Relaxed surfaces of IrSiSe3 (R-3)

Miller indices refer to the conventional cell with roughly a = 6.3 Å, c = 18.9 Å. A slab's termination, or an adsorbate's site, needn't be the most stable one. Unless it was free, the lattice is the bulk crystal's, which may come from another functional.

A (0001) slab (4 Ir, 12 Se and 4 Si atoms), relaxed in r2SCAN+rVV10:
20
Lattice="6.2462 0 0 -3.1231 5.4093 0 0 0 23.7365" pbc="T T F"
Se 2.28 0.008 7.131
Se 5.1 1.971 7.131
Se 1.99 3.431 7.131
Si 0 0 7.586
Ir 3.123 1.803 8.689
Ir 0 3.606 8.67
Si 0 0 9.818
Se 1.136 1.99 10.226
Se -1.967 3.43 10.226
Se 0.831 5.398 10.226
Se 1.967 0.176 13.511
Se 5.11 1.616 13.511
Se 2.292 3.618 13.511
Si 0 3.606 13.919
Ir 3.123 1.803 15.047
Ir 0 0 15.066
Si 0 3.606 16.15
Se 4.256 0.175 16.605
Se 1.147 1.636 16.605
Se 3.966 3.599 16.605
